Relaxed crystal structures

Hf36F (P3m1), no spin, relaxed in r2SCAN:
{"group": "P3m1", "cell": {"a": 9.673, "c": 10.057}, "sites": [["Hf", "1a", 0, 0, 0.985], ["Hf", "1b", "1/3", "2/3", -0.0078], ["Hf", "1c", "2/3", "1/3", -0.0115], ["Hf", "6e", 0.3337, 0.0003, -0.0202], ["Hf", "3d", 0.1273, 0.8727, 0.2334], ["Hf", "3d", 0.4511, 0.5489, 0.2333], ["Hf", "3d", 0.7815, 0.2185, 0.2331], ["Hf", "1a", 0, 0, 0.4846], ["Hf", "1b", "1/3", "2/3", 0.4749], ["Hf", "1c", "2/3", "1/3", 0.4781], ["Hf", "6e", 0.3335, 0.0002, 0.487], ["Hf", "3d", 0.1069, 0.8931, 0.7335], ["Hf", "3d", 0.4407, 0.5593, 0.7334], ["Hf", "3d", 0.7744, 0.2256, 0.7332], ["F", "1a", 0, 0, 0.2268]]}
